Relaxed structures: P-4m2 InGaP2(100) [zincblende (110)] on Amm2 BaTiO3(100)

3 cells of InGaP2(100) on 4 of BaTiO3(100), with [001] along [010]; the film is strained by −0.7% and −4.9% in the plane and +1.5% along its normal. The learned potential PET-MAD placed the film on the substrate, for up to three pairs of terminations. DFT then relaxed up to 6 Å on each side of the interface, with the rest of the substrate held and the rest of the film rigid, and the same atoms of each slab alone.

The interface (20 Ba, 18 Ga, 18 In, 60 O, 36 P and 20 Ti atoms), relaxed in r2SCAN+rVV10:
172
Lattice="-4.0028 4.0134 0 -8.0479 -8.0268 0 0 0 56" pbc="T T F"
O -9.994 -5.962 6.602
O -5.98 -5.962 6.602
Ba -12.046 -4.016 6.65
Ba -8.033 -4.016 6.65
O -5.97 -1.949 6.602
O -1.956 -1.949 6.602
Ba -8.022 -0.003 6.65
Ba -4.009 -0.003 6.65
O -7.977 -5.98 8.509
O -10.003 -3.945 8.509
O -5.99 -3.945 8.509
Ti -10.067 -2.04 8.494
O -7.966 -1.967 8.509
Ti -6.053 -2.04 8.494
O -3.953 -1.967 8.509
O -5.979 0.068 8.509
O -1.966 0.068 8.509
Ti -6.043 1.973 8.494
O -3.942 2.046 8.509
Ti -2.029 1.973 8.494
O -9.995 -5.965 10.537
O -5.981 -5.965 10.537
Ba -12.045 -4.01 10.546
Ba -8.031 -4.01 10.546
O -5.971 -1.951 10.537
O -1.958 -1.951 10.537
Ba -8.021 0.003 10.546
Ba -4.007 0.003 10.546
Ti -6.077 -6.061 12.507
O -7.961 -5.971 12.507
O -9.995 -3.932 12.507
O -5.982 -3.932 12.507
O -7.95 -1.958 12.507
Ti -6.067 -2.048 12.507
O -3.937 -1.958 12.507
Ti -2.053 -2.048 12.507
O -5.971 0.081 12.507
O -1.958 0.081 12.507
Ti -2.043 1.965 12.507
O -3.927 2.055 12.507
Ba -8.043 -8.021 14.493
O -9.994 -5.965 14.493
O -5.981 -5.965 14.493
Ba -8.032 -4.008 14.493
Ba -4.019 -4.008 14.493
O -5.97 -1.952 14.493
O -1.957 -1.952 14.493
Ba -4.008 0.005 14.493
Ti -6.077 -6.061 16.479
O -7.961 -5.971 16.479
O -9.995 -3.932 16.479
O -5.982 -3.932 16.479
O -7.95 -1.958 16.479
Ti -6.067 -2.048 16.479
O -3.937 -1.958 16.479
Ti -2.053 -2.048 16.479
O -5.971 0.081 16.479
O -1.958 0.081 16.479
Ti -2.043 1.965 16.479
O -3.927 2.055 16.479
Ba -8.043 -8.021 18.465
O -9.994 -5.965 18.465
O -5.981 -5.965 18.465
Ba -8.032 -4.008 18.465
Ba -4.019 -4.008 18.465
O -5.97 -1.952 18.465
O -1.957 -1.952 18.465
Ba -4.008 0.005 18.465
O -7.956 -5.967 20.404
Ti -6.095 -2.021 20.438
O -1.954 0.063 20.39
Ti -2.046 1.927 20.389
Ti -6.086 -6.07 20.478
O -9.982 -3.93 20.476
O -5.977 -3.873 20.459
Ti -2.066 -2.058 20.467
O -3.933 -1.953 20.476
O -7.932 -1.915 20.462
O -5.965 0.087 20.504
O -3.908 2.037 20.454
O -9.902 -6.115 22.36
O -5.998 -5.895 22.381
Ba -7.969 -3.988 22.431
Ba -4.003 4.011 22.377
O -1.972 -1.882 22.462
Ba -3.997 -0.08 22.523
Ba -4.114 -3.88 22.564
O -6.023 -1.962 22.6
O -10.015 -4.041 24.105
O -3.819 2.036 24.15
Ti -10.054 -5.995 24.183
O -7.88 -5.85 24.342
O -8.197 -1.866 24.317
Ti -10.133 -2.288 24.419
O -5.914 0.105 24.351
Ti -5.827 1.907 24.44
Ti -6.412 -1.822 24.526
O -3.588 -1.776 24.801
O -1.664 0.323 24.767
O -6.041 -3.521 25.002
In -0.688 0.504 26.787
P -10.334 -2.877 26.875
P -7.408 -0.607 26.932
P -4.903 2.087 26.899
In -5.883 -4.431 26.997
In -3.377 -2.126 27.009
P -9.829 -6.212 28.705
Ga -9.427 -3.896 28.805
P -7.135 -3.511 28.926
P -4.451 -0.931 28.917
Ga -4.059 1.357 28.928
Ga -6.755 -1.231 29.037
In -8.788 -7.228 30.813
In -6.106 -4.652 30.908
P -10.293 -3.113 30.888
In -3.354 -1.929 30.928
P -4.891 2.306 30.923
P -7.641 -0.368 30.997
P -9.796 -6.248 32.933
Ga -9.407 -3.955 32.933
P -7.113 -3.573 32.933
Ga -6.724 -1.279 32.933
P -4.431 -0.897 32.933
Ga -4.041 1.396 32.933
In -8.75 -7.287 34.956
In -6.067 -4.611 34.956
P -10.277 -3.071 34.956
In -3.385 -1.935 34.956
P -7.595 -0.395 34.956
P -4.912 2.281 34.956
P -9.796 -6.248 36.98
Ga -9.407 -3.955 36.979
P -7.113 -3.573 36.98
Ga -6.724 -1.279 36.979
P -4.431 -0.897 36.98
Ga -4.041 1.396 36.979
In -8.75 -7.287 39.002
In -6.067 -4.611 39.002
P -10.277 -3.071 39.002
In -3.385 -1.935 39.002
P -7.595 -0.395 39.002
P -4.912 2.281 39.002
P -9.796 -6.248 41.026
Ga -9.407 -3.955 41.025
P -7.113 -3.573 41.026
Ga -6.724 -1.279 41.025
P -4.431 -0.897 41.026
Ga -4.041 1.396 41.025
In -8.75 -7.287 43.049
In -6.067 -4.611 43.049
P -10.277 -3.071 43.048
In -3.385 -1.935 43.049
P -7.595 -0.395 43.048
P -4.912 2.281 43.048
Ga -9.384 -3.965 45.029
Ga -6.702 -1.29 45.029
Ga -4.019 1.386 45.029
P -9.768 -6.264 45.104
P -7.086 -3.588 45.104
P -4.403 -0.913 45.104
P -10.287 -3.061 47.021
P -7.604 -0.385 47.021
P -4.921 2.29 47.021
In -8.763 -7.271 47.227
In -6.08 -4.595 47.227
In -3.397 -1.919 47.227
Ga -9.138 -4.209 48.672
Ga -6.456 -1.534 48.672
Ga -3.773 1.142 48.672
P -9.714 -6.314 49.408
P -7.031 -3.638 49.408
P -4.349 -0.963 49.408

The strained slab of P-4m2 InGaP2(100) [zincblende (110)] alone (18 Ga, 18 In and 36 P atoms), relaxed in r2SCAN+rVV10:
72
Lattice="-4.0028 4.0134 0 -8.0479 -8.0268 0 0 0 35.84" pbc="T T F"
P -10.134 -3.232 6.553
P -7.451 -0.557 6.552
P -4.769 2.119 6.552
In -8.491 -7.563 7.128
In -5.808 -4.887 7.128
In -3.125 -2.212 7.128
Ga -9.432 -3.935 8.704
Ga -6.75 -1.26 8.704
Ga -4.067 1.416 8.704
P -9.809 -6.24 8.756
P -7.126 -3.565 8.756
P -4.444 -0.889 8.756
In -8.762 -7.289 10.802
In -6.079 -4.614 10.802
P -10.281 -3.083 10.775
In -3.396 -1.938 10.802
P -7.598 -0.408 10.775
P -4.916 2.268 10.775
P -9.814 -6.238 12.81
Ga -9.425 -3.944 12.81
P -7.131 -3.562 12.81
Ga -6.742 -1.269 12.81
P -4.449 -0.887 12.81
Ga -4.059 1.407 12.81
In -8.768 -7.276 14.833
In -6.085 -4.6 14.833
P -10.295 -3.06 14.833
In -3.403 -1.925 14.833
P -7.613 -0.384 14.833
P -4.93 2.291 14.833
P -9.814 -6.238 16.856
Ga -9.425 -3.944 16.856
P -7.131 -3.562 16.856
Ga -6.742 -1.269 16.856
P -4.449 -0.887 16.856
Ga -4.059 1.407 16.856
In -8.768 -7.276 18.879
In -6.085 -4.6 18.879
P -10.295 -3.06 18.879
In -3.403 -1.925 18.879
P -7.613 -0.384 18.879
P -4.93 2.291 18.879
P -9.814 -6.238 20.902
Ga -9.425 -3.944 20.902
P -7.131 -3.562 20.902
Ga -6.742 -1.269 20.902
P -4.449 -0.887 20.902
Ga -4.059 1.407 20.902
In -8.768 -7.276 22.925
In -6.085 -4.6 22.925
P -10.295 -3.06 22.925
In -3.403 -1.925 22.925
P -7.613 -0.384 22.925
P -4.93 2.291 22.925
Ga -9.403 -3.955 24.906
Ga -6.72 -1.279 24.906
Ga -4.037 1.396 24.906
P -9.787 -6.253 24.98
P -7.104 -3.578 24.98
P -4.421 -0.902 24.98
P -10.305 -3.05 26.898
P -7.622 -0.374 26.898
P -4.94 2.301 26.898
In -8.781 -7.26 27.104
In -6.098 -4.584 27.104
In -3.416 -1.909 27.104
Ga -9.156 -4.199 28.548
Ga -6.474 -1.523 28.548
Ga -3.791 1.153 28.548
P -9.732 -6.303 29.285
P -7.05 -3.628 29.285
P -4.367 -0.952 29.285

The interface (20 Ba, 18 Ga, 18 In, 60 O, 36 P and 20 Ti atoms), relaxed in r2SCAN+rVV10:
172
Lattice="-4.0028 4.0134 0 -8.0479 -8.0268 0 0 0 56" pbc="T T F"
O -9.994 -5.962 6.571
O -5.98 -5.962 6.571
Ba -12.046 -4.016 6.618
Ba -8.033 -4.016 6.618
O -5.97 -1.949 6.571
O -1.956 -1.949 6.571
Ba -8.022 -0.003 6.618
Ba -4.009 -0.003 6.618
O -7.977 -5.98 8.477
O -10.003 -3.945 8.477
O -5.99 -3.945 8.477
Ti -10.067 -2.04 8.463
O -7.966 -1.967 8.477
Ti -6.053 -2.04 8.463
O -3.953 -1.967 8.477
O -5.979 0.068 8.477
O -1.966 0.068 8.477
Ti -6.043 1.973 8.463
O -3.942 2.046 8.477
Ti -2.029 1.973 8.463
O -9.995 -5.965 10.506
O -5.981 -5.965 10.506
Ba -12.045 -4.01 10.514
Ba -8.031 -4.01 10.514
O -5.971 -1.951 10.506
O -1.958 -1.951 10.506
Ba -8.021 0.003 10.514
Ba -4.007 0.003 10.514
Ti -6.077 -6.061 12.476
O -7.961 -5.971 12.476
O -9.995 -3.932 12.476
O -5.982 -3.932 12.476
O -7.95 -1.958 12.476
Ti -6.067 -2.048 12.476
O -3.937 -1.958 12.476
Ti -2.053 -2.048 12.476
O -5.971 0.081 12.476
O -1.958 0.081 12.476
Ti -2.043 1.965 12.476
O -3.927 2.055 12.476
Ba -8.043 -8.021 14.461
O -9.994 -5.965 14.461
O -5.981 -5.965 14.461
Ba -8.032 -4.008 14.461
Ba -4.019 -4.008 14.461
O -5.97 -1.952 14.461
O -1.957 -1.952 14.461
Ba -4.008 0.005 14.461
Ti -6.077 -6.061 16.447
O -7.961 -5.971 16.447
O -9.995 -3.932 16.447
O -5.982 -3.932 16.447
O -7.95 -1.958 16.447
Ti -6.067 -2.048 16.447
O -3.937 -1.958 16.447
Ti -2.053 -2.048 16.447
O -5.971 0.081 16.447
O -1.958 0.081 16.447
Ti -2.043 1.965 16.447
O -3.927 2.055 16.447
Ba -8.043 -8.021 18.433
O -9.994 -5.965 18.433
O -5.981 -5.965 18.433
Ba -8.032 -4.008 18.433
Ba -4.019 -4.008 18.433
O -5.97 -1.952 18.433
O -1.957 -1.952 18.433
Ba -4.008 0.005 18.433
O -7.968 -5.958 20.377
Ti -6.113 -6.047 20.426
O -10.018 -3.914 20.437
O -5.974 -3.894 20.397
Ti -6.063 -2.039 20.373
O -3.92 -1.973 20.43
O -7.91 -1.92 20.431
O -1.963 0.051 20.398
Ti -6.038 1.949 20.423
Ti -2.059 1.933 20.441
O -3.945 2.037 20.431
O -5.942 0.077 20.467
O -9.957 -6.069 22.343
O -5.997 -5.866 22.339
Ba -8.065 -3.958 22.336
Ba -8.049 -7.997 22.359
Ba -4.044 -3.962 22.461
O -5.937 -2.001 22.502
O -1.997 -1.943 22.494
Ba -3.931 -0.081 22.467
O -3.867 2.028 24.121
O -8.002 -5.923 24.187
O -10.055 -3.853 24.163
O -8.043 -1.982 24.247
Ti -6.316 -2.048 24.343
Ti -6.232 -5.907 24.372
Ti -10.072 -5.638 24.383
O -5.855 -0.09 24.38
Ti -5.749 1.696 24.433
O -6.027 -3.918 24.497
O -3.438 -1.718 24.93
O -1.855 1.8 26.018
P -5.084 2.598 26.829
P -10.544 -2.604 26.854
P -7.702 -0.273 26.859
Ga -3.308 -1.981 26.98
Ga -8.82 -7.149 27.197
Ga -5.831 -4.57 27.577
In -9.475 -3.786 28.859
P -4.285 -0.93 28.925
In -4.086 1.555 28.878
In -6.757 -0.988 29.056
P -9.675 -6.243 29.163
P -7.022 -3.466 29.181
P -10.465 -2.757 30.988
Ga -3.416 -1.73 31.018
P -5.108 2.592 30.985
Ga -8.759 -7.148 31.107
Ga -6.109 -4.477 31.108
P -7.829 -0.006 31.082
P -9.659 -6.235 33.072
In -9.452 -3.762 33.072
P -6.977 -3.559 33.072
In -6.77 -1.086 33.072
P -4.294 -0.884 33.072
In -4.087 1.589 33.072
Ga -8.789 -7.119 35.095
Ga -6.106 -4.443 35.095
P -10.498 -2.724 35.095
Ga -3.424 -1.768 35.095
P -7.816 -0.048 35.095
P -5.133 2.627 35.095
P -9.659 -6.235 37.118
In -9.452 -3.762 37.118
P -6.977 -3.559 37.118
In -6.77 -1.086 37.118
P -4.294 -0.884 37.118
In -4.087 1.589 37.118
Ga -8.789 -7.119 39.141
Ga -6.106 -4.443 39.141
P -10.498 -2.724 39.141
Ga -3.424 -1.768 39.141
P -7.816 -0.048 39.141
P -5.133 2.627 39.141
P -9.659 -6.235 41.164
In -9.452 -3.762 41.164
P -6.977 -3.559 41.164
In -6.77 -1.086 41.164
P -4.294 -0.884 41.164
In -4.087 1.589 41.164
Ga -8.789 -7.119 43.187
Ga -6.106 -4.443 43.187
P -10.498 -2.724 43.188
Ga -3.424 -1.768 43.187
P -7.816 -0.048 43.188
P -5.133 2.627 43.188
P -9.643 -6.258 45.218
In -9.444 -3.775 45.184
P -6.961 -3.583 45.218
In -6.761 -1.1 45.184
P -4.278 -0.907 45.218
In -4.078 1.576 45.184
P -10.486 -2.732 47.232
P -7.804 -0.056 47.232
P -5.121 2.619 47.232
Ga -8.785 -7.12 47.282
Ga -6.102 -4.444 47.282
Ga -3.419 -1.769 47.282
In -9.169 -4.056 48.849
In -6.486 -1.38 48.849
In -3.804 1.295 48.849
P -9.498 -6.407 49.442
P -6.815 -3.732 49.442
P -4.133 -1.056 49.442

The strained slab of P-4m2 InGaP2(100) [zincblende (110)] alone (18 Ga, 18 In and 36 P atoms), relaxed in r2SCAN+rVV10:
72
Lattice="-4.0028 4.0134 0 -8.0479 -8.0268 0 0 0 35.84" pbc="T T F"
P -10.426 -2.796 6.539
P -7.743 -0.12 6.539
P -5.061 2.555 6.539
Ga -8.524 -7.386 7.298
Ga -5.841 -4.71 7.298
Ga -3.158 -2.035 7.298
In -9.48 -3.745 8.719
In -6.797 -1.07 8.72
In -4.115 1.606 8.72
P -9.683 -6.224 8.938
P -7 -3.549 8.938
P -4.317 -0.873 8.938
P -10.48 -2.743 10.847
P -7.797 -0.067 10.847
P -5.115 2.608 10.847
Ga -8.779 -7.131 10.932
Ga -6.097 -4.455 10.932
Ga -3.414 -1.78 10.932
P -9.668 -6.239 12.914
In -9.46 -3.766 12.914
P -6.985 -3.563 12.914
In -6.778 -1.09 12.914
P -4.302 -0.887 12.914
In -4.095 1.586 12.914
Ga -8.797 -7.123 14.937
Ga -6.114 -4.447 14.937
P -10.507 -2.727 14.937
Ga -3.432 -1.772 14.937
P -7.824 -0.052 14.937
P -5.141 2.624 14.937
P -9.668 -6.239 16.96
In -9.46 -3.766 16.96
P -6.985 -3.563 16.96
In -6.778 -1.09 16.96
P -4.302 -0.887 16.96
In -4.095 1.586 16.96
Ga -8.797 -7.123 18.983
Ga -6.114 -4.447 18.983
P -10.507 -2.727 18.983
Ga -3.432 -1.772 18.983
P -7.824 -0.052 18.983
P -5.141 2.624 18.983
P -9.668 -6.239 21.006
In -9.46 -3.766 21.006
P -6.985 -3.563 21.006
In -6.778 -1.09 21.006
P -4.302 -0.887 21.006
In -4.095 1.586 21.006
Ga -8.797 -7.123 23.029
Ga -6.114 -4.447 23.029
P -10.507 -2.727 23.029
Ga -3.432 -1.772 23.029
P -7.824 -0.052 23.029
P -5.141 2.624 23.029
In -9.452 -3.779 25.026
In -6.769 -1.104 25.026
In -4.086 1.572 25.026
P -9.651 -6.262 25.06
P -6.969 -3.586 25.06
P -4.286 -0.911 25.06
Ga -8.793 -7.124 27.124
Ga -6.11 -4.448 27.124
P -10.495 -2.736 27.074
Ga -3.428 -1.772 27.124
P -7.812 -0.06 27.074
P -5.129 2.615 27.074
In -9.177 -4.06 28.691
In -6.494 -1.384 28.691
In -3.812 1.291 28.691
P -9.506 -6.411 29.284
P -6.823 -3.736 29.284
P -4.141 -1.06 29.284

The interface (20 Ba, 18 Ga, 18 In, 60 O, 36 P and 20 Ti atoms), relaxed in r2SCAN+rVV10:
172
Lattice="-4.0028 4.0134 0 -8.0479 -8.0268 0 0 0 57.6" pbc="T T F"
O -7.891 -5.929 6.948
O -9.95 -3.867 6.949
O -5.936 -3.867 6.949
O -7.88 -1.916 6.948
O -3.867 -1.916 6.948
O -5.926 0.146 6.949
O -1.912 0.146 6.949
O -3.857 2.097 6.948
Ti -10.095 -2.063 7.069
Ti -6.081 -2.063 7.069
Ti -6.071 1.95 7.069
Ti -2.057 1.95 7.069
O -9.987 -5.959 8.947
Ba -12.043 -4.007 8.866
Ba -8.029 -4.007 8.866
O -9.976 -1.945 8.947
O -5.963 -1.945 8.947
Ba -8.018 0.006 8.866
Ba -4.005 0.006 8.866
O -5.952 2.068 8.947
O -7.94 -5.962 10.934
O -9.984 -3.913 10.934
O -5.971 -3.913 10.934
O -7.929 -1.949 10.934
O -3.916 -1.949 10.934
O -5.96 0.1 10.934
O -1.947 0.1 10.934
O -3.906 2.064 10.934
Ti -6.096 -6.079 10.95
Ti -6.086 -2.066 10.95
Ti -2.073 -2.066 10.95
Ti -2.062 1.947 10.95
Ba -8.043 -8.021 12.915
O -9.994 -5.965 12.915
O -5.981 -5.965 12.915
Ba -8.032 -4.008 12.915
Ba -4.019 -4.008 12.915
O -5.97 -1.952 12.915
O -1.957 -1.952 12.915
Ba -4.008 0.005 12.915
Ti -6.077 -6.061 14.901
O -7.961 -5.971 14.901
O -9.995 -3.932 14.901
O -5.982 -3.932 14.901
O -7.95 -1.958 14.901
Ti -6.067 -2.048 14.901
O -3.937 -1.958 14.901
Ti -2.053 -2.048 14.901
O -5.971 0.081 14.901
O -1.958 0.081 14.901
Ti -2.043 1.965 14.901
O -3.927 2.055 14.901
Ba -8.043 -8.021 16.887
O -9.994 -5.965 16.887
O -5.981 -5.965 16.887
Ba -8.032 -4.008 16.887
Ba -4.019 -4.008 16.887
O -5.97 -1.952 16.887
O -1.957 -1.952 16.887
Ba -4.008 0.005 16.887
Ti -6.077 -6.061 18.873
O -7.961 -5.971 18.873
O -9.995 -3.932 18.873
O -5.982 -3.932 18.873
O -7.95 -1.958 18.873
Ti -6.067 -2.048 18.873
O -3.937 -1.958 18.873
Ti -2.053 -2.048 18.873
O -5.971 0.081 18.873
O -1.958 0.081 18.873
Ti -2.043 1.965 18.873
O -3.927 2.055 18.873
O -9.998 -5.965 20.825
Ba -12.043 -4.008 20.837
Ba -8.03 -4.004 20.841
O -9.981 -1.954 20.83
O -5.972 -1.95 20.831
Ba -8.016 0.007 20.842
Ba -4.009 0.008 20.845
O -5.963 2.055 20.836
O -7.974 -5.979 22.843
Ti -6.067 -6.044 22.889
O -5.984 -3.95 22.858
O -10 -3.945 22.864
O -7.965 -1.964 22.876
Ti -6.046 -2.04 22.902
O -3.954 -1.963 22.867
Ti -2.045 -2.025 22.9
O -5.978 0.071 22.886
O -1.967 0.061 22.851
O -3.944 2.048 22.872
Ti -2.027 1.975 22.891
Ba -12.044 -4.008 24.725
O -9.967 -5.983 24.752
O -6.009 -5.956 24.774
Ba -8.04 -4.007 24.762
O -5.959 -1.974 24.771
O -1.971 -1.927 24.789
Ba -8.016 -0.013 24.754
Ba -4.025 0.014 24.781
P -8.754 -2.39 27.907
P -6.065 0.28 27.915
P -3.374 2.934 27.952
Ga -10.839 -2.983 28.686
Ga -8.147 -0.318 28.713
Ga -5.49 2.377 28.67
In -7.801 -3.339 30.095
In -5.128 -0.679 30.101
In -2.427 1.996 30.129
P -7.991 -5.827 30.315
P -5.314 -3.165 30.325
P -2.643 -0.485 30.313
P -8.796 -2.352 32.229
P -6.117 0.324 32.229
P -3.439 3.007 32.234
Ga -7.095 -6.734 32.314
Ga -4.415 -4.066 32.321
Ga -1.738 -1.389 32.311
P -7.987 -5.844 34.299
In -7.78 -3.371 34.3
P -5.305 -3.168 34.299
In -5.098 -0.696 34.3
P -2.622 -0.493 34.299
In -2.415 1.98 34.3
Ga -7.117 -6.728 36.322
Ga -4.434 -4.053 36.322
P -8.826 -2.333 36.323
Ga -1.751 -1.377 36.322
P -6.144 0.343 36.323
P -3.461 3.018 36.323
P -7.987 -5.844 38.345
In -7.78 -3.371 38.346
P -5.305 -3.168 38.345
In -5.098 -0.696 38.346
P -2.622 -0.493 38.345
In -2.415 1.98 38.346
Ga -7.117 -6.728 40.368
Ga -4.434 -4.053 40.368
P -8.826 -2.333 40.369
Ga -1.751 -1.377 40.368
P -6.144 0.343 40.369
P -3.461 3.018 40.369
P -7.987 -5.844 42.391
In -7.78 -3.371 42.392
P -5.305 -3.168 42.391
In -5.098 -0.696 42.392
P -2.622 -0.493 42.391
In -2.415 1.98 42.392
Ga -7.117 -6.728 44.414
Ga -4.434 -4.053 44.414
P -8.826 -2.333 44.415
Ga -1.751 -1.377 44.414
P -6.144 0.343 44.415
P -3.461 3.018 44.415
P -7.971 -5.868 46.446
In -7.771 -3.385 46.411
P -5.289 -3.192 46.446
In -5.089 -0.709 46.411
P -2.606 -0.516 46.446
In -2.406 1.967 46.411
Ga -7.113 -6.729 48.509
Ga -4.43 -4.053 48.509
P -8.814 -2.341 48.459
Ga -1.747 -1.378 48.509
P -6.132 0.334 48.459
P -3.449 3.01 48.459
In -7.497 -3.665 50.076
In -4.814 -0.99 50.076
In -2.132 1.686 50.076
P -7.826 -6.017 50.669
P -5.143 -3.341 50.669
P -2.461 -0.665 50.669
